Relaxed structures from a DFT study of Te on As's site at the As core of the 90° Shockley partial in GaAs (F-43m)

They can include metastable forms and reference structures, such as a clean host or a free molecule. Learned potentials proposed many of the starting structures, and made any amorphous part.

The defect in the dipole's cell (As287Ga288Te, net moment 1 μB), relaxed in r2SCAN:
576
Lattice="19.6274 -19.6999 0.0151 21.968 19.6999 -0.0305 0 0 16.0337" pbc="T T T"
As 20.439 -16.829 0.02
Ga 22.732 -15.999 0.016
Ga 15.988 -15.935 0.025
As 15.691 -13.507 0.019
As 22.626 -13.543 0.01
Ga 18.023 -12.693 0.017
As 10.978 -10.247 0.027
As 17.975 -10.239 0.011
Ga 20.297 -9.429 0.007
As 20.325 -6.973 0.004
Ga 22.642 -6.152 -0.001
Ga 29.482 -6.23 0.01
Ga 8.594 -6.112 0.02
Ga 15.704 -6.138 0.001
As 29.513 -3.787 -0.007
As 36.208 -3.765 0.01
As 8.506 -3.657 0.021
As 22.76 -3.693 -0.005
Ga 3.814 -2.868 0.019
Ga 18.191 -2.867 -0.003
As 18.534 -0.424 -0.003
Ga 1.122 0.412 0.03
Te 35.42 2.816 0.022
As 21.14 2.871 -0.009
Ga 23.47 3.707 -0.012
Ga 16.643 3.753 -0.004
As 30.587 6.115 0.026
As 16.711 6.187 0.001
As 23.581 6.162 -0.006
Ga 19.003 6.994 -0.006
Ga 25.909 6.977 -0.001
Ga 32.916 6.966 0.01
As 19.022 9.44 0
As 25.946 9.437 -0.002
Ga 14.428 10.211 0.02
Ga 21.319 10.264 -0.007
Ga 28.269 10.264 0.011
As 21.281 12.718 -0.007
As 28.247 12.727 -0.003
Ga 16.675 13.488 -0.002
Ga 23.583 13.541 -0.009
As 23.478 15.996 -0.015
Ga 18.854 16.77 -0.01
As 3.46 -0.417 0.083
Ga 7.915 0.397 0.06
Ga 30.571 3.635 0.067
As 14.397 12.649 0.06
Ga 31.798 -3.014 0.163
Ga 13.889 0.619 0.268
As 32.284 -0.658 0.567
Ga 11.647 0.609 1.303
Ga 12.179 -6.047 1.945
As 12.242 -3.567 1.853
As 28.741 -0.482 1.945
As 34.667 -0.546 1.943
Ga 24.325 0.423 1.925
As 10.973 2.93 1.895
Ga 8.708 7.009 1.943
Ga 19.315 -15.985 2.035
As 19.178 -13.533 2.02
As 26.05 -13.508 1.988
Ga 14.477 -12.743 2.04
Ga 21.485 -12.714 2.013
As 14.466 -10.261 2.014
As 21.441 -10.261 2.009
As 28.308 -10.26 1.984
Ga 30.617 -9.507 1.996
Ga 9.812 -9.381 2.035
Ga 16.804 -9.43 2.019
Ga 23.743 -9.436 2.006
As 30.605 -7.082 1.999
As 16.84 -6.963 2.02
As 23.764 -6.985 2.003
As 9.828 -6.892 2.019
Ga 19.178 -6.151 2.011
Ga 26.068 -6.181 1.996
As 5.028 -3.669 2.032
As 19.304 -3.691 2.014
As 26.152 -3.725 1.993
Ga 35.097 -2.95 2.036
Ga 21.641 -2.858 1.997
Ga 28.454 -2.942 1.998
Ga 14.685 -2.807 1.978
As 21.969 -0.41 1.979
Ga 17.5 0.412 2.026
Ga 39.301 0.408 2.005
As 4.244 2.87 2.005
As 17.717 2.869 2
As 24.634 2.871 1.981
Ga 20.018 3.7 1.998
Ga 27.004 3.668 1.991
Ga 6.499 3.752 1.962
Ga 13.215 3.82 1.966
As 27.084 6.139 1.997
As 34.088 6.104 2.021
As 13.272 6.238 1.997
As 20.127 6.156 1.999
Ga 15.575 6.987 2.005
Ga 22.434 6.988 1.999
Ga 29.427 6.95 2.044
As 15.58 9.423 2.019
As 22.471 9.445 2
As 29.46 9.436 2.015
Ga 17.868 10.246 2.004
Ga 24.784 10.272 2.001
As 17.828 12.694 2.005
As 24.761 12.733 1.999
Ga 20.116 13.518 2.001
Ga 27.079 13.571 2.004
As 20.011 15.968 1.997
Ga 22.289 16.809 1.988
As 21.984 19.269 1.995
As 17.012 -16.829 2.055
Ga 32.884 -6.273 2.1
Ga 7.348 -2.791 2.067
As 15.212 -0.399 2.057
Ga 4.658 0.422 2.072
As 31.653 2.752 2.129
As 32.848 -3.844 2.186
As 7.04 -0.338 2.205
Ga 34.025 3.627 2.212
Ga 31.012 0.34 2.371
As 11.758 -0.361 3.632
Ga 11.193 -2.748 3.914
Ga 27.627 0.397 3.908
Ga 35.838 0.394 3.905
Ga 9.863 3.801 3.924
As 9.85 6.232 3.939
As 20.454 -16.827 4.037
Ga 22.744 -15.995 4.03
As 15.69 -13.53 4.032
As 22.625 -13.545 4.018
Ga 18.014 -12.709 4.023
Ga 24.916 -12.723 4.008
As 17.976 -10.254 4.017
As 24.868 -10.277 4.006
As 10.976 -10.245 4.036
Ga 27.163 -9.48 3.993
Ga 13.304 -9.382 4.012
Ga 20.296 -9.437 4.013
As 20.327 -6.982 4.01
As 27.158 -7.047 3.999
As 13.324 -6.895 3.985
Ga 29.466 -6.333 4
Ga 22.639 -6.154 4.005
Ga 15.681 -6.106 4.022
Ga 8.672 -5.996 4.03
As 29.461 -3.919 3.984
As 36.238 -3.762 4.03
As 22.753 -3.7 4
As 15.778 -3.641 4.029
As 8.702 -3.491 4.034
Ga 3.789 -2.879 4.025
Ga 25.066 -2.88 3.994
Ga 18.16 -2.847 4.014
As 3.457 -0.423 4.025
As 25.33 -0.426 3.973
As 38.188 -0.43 3.994
Ga 1.143 0.417 4.012
Ga 14.056 0.396 4.044
Ga 20.867 0.422 4.016
As 28.13 2.824 4.023
As 14.287 2.869 3.953
As 21.152 2.873 3.998
As 7.579 2.997 3.992
Ga 16.581 3.685 3.997
Ga 23.483 3.704 3.989
Ga 37.757 3.719 4.004
As 16.681 6.14 4.006
As 23.593 6.165 3.996
Ga 12.14 7.018 3.999
Ga 18.979 6.964 4.001
Ga 25.921 6.99 3.998
Ga 32.924 6.97 4.033
As 12.131 9.444 4.004
As 19.009 9.417 4.003
As 25.968 9.46 4
Ga 14.438 10.205 4.029
Ga 21.307 10.249 4.005
Ga 28.297 10.306 4.011
As 21.273 12.703 4.005
As 28.306 12.789 4.002
Ga 16.688 13.492 4.018
Ga 23.573 13.531 4.001
As 23.46 15.985 3.996
Ga 18.862 16.81 3.999
As 18.52 -0.405 4.071
As 35.439 2.844 4.054
Ga 30.543 3.604 4.134
As 30.589 6.096 4.072
As 14.42 12.635 4.061
Ga 31.678 -3.047 4.201
Ga 8.077 0.608 4.292
As 31.171 -0.642 4.715
Ga 10.315 0.599 5.328
As 28.867 -0.62 5.747
As 34.823 -0.467 5.932
As 10.945 2.922 5.905
As 16.97 -16.824 6.036
Ga 19.281 -15.992 6.034
As 19.17 -13.537 6.03
As 26.049 -13.505 6.026
Ga 14.506 -12.694 6.031
Ga 21.478 -12.72 6.024
As 21.436 -10.265 6.019
As 28.312 -10.26 5.997
As 14.486 -10.228 6.012
Ga 30.613 -9.481 6.023
Ga 9.811 -9.38 6.038
Ga 16.818 -9.42 6.019
Ga 23.738 -9.442 6.008
As 30.606 -7.051 6.027
As 16.854 -6.962 6.011
As 23.757 -6.993 6.009
As 9.826 -6.893 6.033
Ga 19.187 -6.151 6.012
Ga 26.062 -6.202 6.004
Ga 12.175 -6.048 6.01
As 26.131 -3.756 6.002
As 5.003 -3.698 6.021
As 19.312 -3.696 6.006
As 12.23 -3.563 6.006
Ga 28.431 -3.022 5.968
Ga 21.647 -2.864 6.005
Ga 35.088 -2.934 6.017
Ga 7.308 -2.809 6.018
As 21.974 -0.417 6.013
Ga 24.288 0.438 5.991
Ga 39.324 0.423 5.984
As 4.242 2.876 6.023
As 17.695 2.866 6.007
As 24.611 2.883 6.004
Ga 13.236 3.713 5.967
Ga 20.01 3.689 5.999
Ga 26.964 3.703 5.997
Ga 6.506 3.755 6.022
As 20.121 6.148 6.004
As 13.259 6.162 5.986
As 27.071 6.163 6.01
As 34.152 6.161 6.022
Ga 8.714 7.001 5.961
Ga 15.555 6.962 6.011
Ga 22.431 6.976 6.001
Ga 29.413 6.977 6.045
As 15.574 9.404 6.029
As 22.468 9.434 6.006
As 29.453 9.454 6.022
Ga 17.868 10.224 6.009
Ga 24.781 10.258 6.004
As 17.839 12.669 6.009
As 24.752 12.717 6.003
Ga 20.119 13.524 6.009
Ga 27.066 13.549 6
As 20.016 15.98 6.004
Ga 22.298 16.821 6.005
As 22.028 19.284 6.003
Ga 32.902 -6.283 6.078
As 32.872 -3.849 6.144
Ga 14.641 -2.779 6.055
As 6.758 -0.4 6.098
Ga 4.479 0.413 6.065
Ga 17.323 0.421 6.068
As 31.911 2.819 6.135
Ga 34.237 3.697 6.063
As 14.931 -0.33 6.196
Ga 32.577 0.432 6.406
As 10.205 -0.387 7.637
Ga 10.817 -2.773 7.914
As 25.492 -0.421 7.925
Ga 27.882 0.417 7.87
Ga 35.933 0.38 7.908
Ga 9.879 3.77 7.925
As 20.439 -16.826 8.04
Ga 22.731 -15.995 8.035
As 15.682 -13.528 8.035
As 22.63 -13.538 8.028
Ga 18.005 -12.706 8.033
Ga 24.913 -12.679 8.017
As 10.977 -10.243 8.042
As 17.972 -10.247 8.028
As 24.882 -10.236 8.014
Ga 13.312 -9.409 8.018
Ga 20.293 -9.432 8.023
Ga 27.186 -9.438 8.001
As 20.324 -6.974 8.021
As 27.203 -6.991 8.009
As 13.354 -6.938 7.993
Ga 22.642 -6.152 8.015
Ga 29.507 -6.202 8.025
Ga 8.593 -6.108 8.037
Ga 15.703 -6.136 8.018
As 36.23 -3.792 8.007
As 8.505 -3.654 8.037
As 15.83 -3.682 8.011
As 22.761 -3.693 8.011
As 29.563 -3.746 8.012
Ga 3.816 -2.867 8.041
Ga 18.188 -2.866 8.015
Ga 25.081 -2.864 7.998
As 18.529 -0.423 8.014
As 38.237 -0.435 7.989
Ga 20.847 0.424 7.997
As 35.45 2.824 8.032
As 7.637 2.878 8.001
As 21.136 2.873 8.009
As 28.179 2.857 7.97
As 14.362 3 8.004
Ga 23.464 3.709 8.004
Ga 37.76 3.715 8.017
Ga 16.642 3.753 8.012
As 30.597 6.108 8.039
As 9.845 6.203 7.959
As 16.711 6.187 8.016
As 23.578 6.164 8.011
Ga 12.142 6.979 7.988
Ga 19.003 6.993 8.011
Ga 25.906 6.98 8.015
Ga 32.931 6.969 8.02
As 12.135 9.409 7.997
As 19.023 9.439 8.017
As 25.944 9.44 8.015
Ga 14.431 10.205 8.034
Ga 21.32 10.263 8.012
Ga 28.268 10.267 8.025
As 21.283 12.717 8.013
As 28.246 12.729 8.013
Ga 16.688 13.466 8.007
Ga 23.585 13.541 8.011
As 23.48 15.996 8.008
Ga 18.852 16.797 8.006
As 3.472 -0.415 8.113
Ga 1.14 0.417 8.068
Ga 7.916 0.397 8.078
Ga 30.582 3.62 8.08
As 14.405 12.644 8.072
Ga 31.875 -3.018 8.205
Ga 13.89 0.619 8.284
As 32.436 -0.627 8.699
Ga 11.648 0.609 9.32
As 34.713 -0.615 9.782
As 12.243 -3.565 9.87
As 28.769 -0.475 9.932
Ga 24.321 0.426 9.939
As 10.974 2.929 9.912
As 16.985 -16.818 10.04
Ga 19.292 -15.984 10.042
As 19.175 -13.532 10.033
As 26.051 -13.507 10.005
Ga 14.467 -12.738 10.033
Ga 21.482 -12.714 10.029
As 14.466 -10.257 10.029
As 21.442 -10.26 10.024
As 28.308 -10.261 10.001
Ga 30.617 -9.512 10.011
Ga 9.81 -9.374 10.044
Ga 16.803 -9.43 10.033
Ga 23.744 -9.434 10.021
As 30.605 -7.085 10.015
As 16.84 -6.963 10.036
As 23.768 -6.982 10.017
As 9.827 -6.887 10.035
Ga 19.177 -6.151 10.026
Ga 26.073 -6.176 10.01
Ga 12.179 -6.045 9.962
As 19.303 -3.691 10.029
As 26.162 -3.719 10.003
Ga 35.104 -3.036 10.025
Ga 21.639 -2.857 10.011
Ga 28.466 -2.935 10.01
Ga 14.685 -2.807 9.995
As 21.967 -0.409 9.995
Ga 17.5 0.413 10.045
Ga 39.278 0.426 10.01
As 4.249 2.87 10.021
As 17.716 2.871 10.017
As 24.629 2.873 9.995
Ga 34.139 3.575 10.007
Ga 20.017 3.701 10.017
Ga 26.999 3.67 10
Ga 6.502 3.753 9.979
Ga 13.216 3.819 9.983
As 27.083 6.141 10.01
As 34.096 6.08 10.014
As 13.273 6.237 10.013
As 20.126 6.156 10.017
Ga 8.709 7.009 9.959
Ga 15.576 6.984 10.021
Ga 22.433 6.987 10.017
Ga 29.427 6.953 10.045
As 15.581 9.419 10.035
As 22.471 9.444 10.018
As 29.459 9.439 10.027
Ga 17.87 10.241 10.023
Ga 24.785 10.272 10.019
As 17.83 12.688 10.024
As 24.763 12.731 10.017
Ga 20.115 13.522 10.017
Ga 27.08 13.57 10.022
As 20.005 15.976 10.011
Ga 22.286 16.813 10.008
As 21.965 19.272 10.017
Ga 32.891 -6.309 10.118
As 5.031 -3.67 10.051
Ga 7.35 -2.791 10.086
As 15.212 -0.398 10.075
Ga 4.668 0.423 10.095
As 31.695 2.77 10.131
As 32.854 -3.88 10.228
As 7.046 -0.338 10.226
Ga 31.019 0.385 10.405
As 11.758 -0.361 11.65
Ga 11.194 -2.748 11.932
Ga 27.642 0.393 11.905
Ga 35.688 0.394 11.944
Ga 9.863 3.799 11.941
As 20.457 -16.827 12.036
Ga 22.747 -15.995 12.041
As 15.68 -13.537 12.031
As 22.624 -13.545 12.033
Ga 18.008 -12.715 12.034
Ga 24.915 -12.723 12.024
As 17.973 -10.258 12.031
As 24.866 -10.278 12.022
As 10.976 -10.243 12.041
Ga 27.162 -9.482 12.01
Ga 13.304 -9.382 12.023
Ga 20.293 -9.44 12.028
As 20.326 -6.984 12.024
As 27.155 -7.049 12.014
As 13.324 -6.895 12.002
Ga 29.464 -6.34 12.017
Ga 22.639 -6.155 12.018
Ga 15.682 -6.106 12.038
Ga 8.673 -5.998 12.048
As 29.453 -3.925 11.998
As 22.754 -3.7 12.011
As 15.778 -3.641 12.046
Ga 3.789 -2.879 12.042
Ga 25.067 -2.878 12.002
Ga 18.16 -2.847 12.031
As 3.452 -0.424 12.042
As 25.34 -0.424 11.978
As 38.077 -0.434 11.952
Ga 1.136 0.415 12.024
Ga 20.869 0.421 12.034
As 28.13 2.825 12.026
As 14.287 2.87 11.971
As 21.153 2.873 12.015
As 35.415 2.851 11.989
As 7.58 2.996 12.008
Ga 16.581 3.685 12.015
Ga 23.484 3.703 12.007
Ga 37.753 3.71 11.996
As 16.681 6.14 12.025
As 9.849 6.229 11.956
As 23.594 6.164 12.014
Ga 12.139 7.014 12.015
Ga 18.979 6.965 12.021
Ga 25.922 6.989 12.013
Ga 32.922 6.972 12.008
As 12.129 9.44 12.019
As 19.008 9.418 12.025
As 25.969 9.458 12.017
Ga 14.438 10.192 12.047
Ga 21.306 10.249 12.021
Ga 28.298 10.305 12.025
As 21.272 12.703 12.019
As 28.308 12.787 12.019
Ga 16.684 13.48 12.036
Ga 23.572 13.53 12.017
As 23.46 15.984 12.011
Ga 18.845 16.808 12.009
As 36.226 -3.769 12.055
As 8.704 -3.492 12.053
As 18.522 -0.405 12.088
Ga 14.056 0.397 12.062
Ga 30.534 3.621 12.108
As 30.585 6.107 12.076
As 14.418 12.619 12.085
Ga 31.667 -3.056 12.224
Ga 8.081 0.608 12.311
As 31.138 -0.647 12.693
Ga 10.317 0.6 13.347
As 28.854 -0.633 13.758
As 10.946 2.923 13.923
Ga 34.106 3.76 13.885
As 16.993 -16.835 14.013
Ga 19.305 -15.995 14.036
As 19.167 -13.54 14.042
As 26.047 -13.508 14.042
Ga 14.515 -12.698 14.029
Ga 21.478 -12.722 14.039
As 21.432 -10.268 14.035
As 28.307 -10.267 14.014
As 14.485 -10.232 14.027
Ga 30.608 -9.491 14.039
Ga 16.819 -9.421 14.033
Ga 23.735 -9.446 14.024
As 30.594 -7.064 14.046
As 16.854 -6.963 14.027
As 23.751 -6.997 14.025
As 9.828 -6.898 14.05
Ga 19.188 -6.151 14.028
Ga 26.055 -6.208 14.02
Ga 12.175 -6.05 14.027
As 26.115 -3.761 14.013
As 5.004 -3.7 14.037
As 19.315 -3.697 14.022
As 12.231 -3.564 14.024
Ga 28.414 -3.038 13.983
Ga 35.051 -2.954 14.038
Ga 21.65 -2.865 14.02
Ga 7.309 -2.811 14.035
As 34.727 -0.488 13.978
As 21.983 -0.418 14.028
Ga 24.301 0.435 14.005
Ga 39.256 0.4 13.963
As 4.24 2.874 14.035
As 17.696 2.866 14.025
As 24.617 2.881 14.019
Ga 13.235 3.714 13.985
Ga 20.012 3.688 14.017
Ga 26.971 3.698 14.01
Ga 6.505 3.753 14.038
As 20.122 6.148 14.023
As 13.259 6.162 14.004
As 27.073 6.159 14.026
As 34.139 6.197 14.021
Ga 8.712 6.997 13.977
Ga 15.555 6.961 14.03
Ga 22.433 6.976 14.018
As 22.468 9.433 14.022
As 29.453 9.454 14.038
Ga 17.864 10.229 14.029
Ga 24.782 10.256 14.021
As 17.831 12.677 14.035
As 24.752 12.715 14.019
Ga 20.114 13.522 14.021
Ga 27.067 13.547 14.017
As 20.009 15.978 14.012
Ga 22.291 16.819 14.015
As 21.984 19.281 13.995
Ga 9.812 -9.387 14.05
Ga 32.889 -6.298 14.096
Ga 14.642 -2.779 14.073
As 6.758 -0.402 14.114
Ga 4.479 0.412 14.077
Ga 17.325 0.421 14.085
As 31.848 2.82 14.123
Ga 29.411 6.98 14.055
As 15.573 9.402 14.051
As 32.841 -3.871 14.167
As 14.932 -0.33 14.213
Ga 32.45 0.422 14.426
As 10.204 -0.388 15.655
Ga 10.817 -2.774 15.931
As 25.499 -0.424 15.944
Ga 27.894 0.407 15.896
Ga 9.877 3.77 15.942
Ga 24.908 -12.686 16.034
As 24.873 -10.245 16.031
Ga 27.176 -9.452 16.018
Ga 13.313 -9.413 16.036
As 27.182 -7.01 16.027
As 13.355 -6.942 16.01
As 15.832 -3.683 16.028
Ga 25.08 -2.867 16.018
As 38.258 -0.464 16.009
Ga 35.907 0.114 16.018
Ga 20.853 0.422 16.012
As 7.635 2.877 16.018
As 28.179 2.852 15.991
As 14.362 3.001 16.022
As 9.844 6.203 15.976
Ga 12.141 6.98 16.005
As 12.134 9.41 16.015
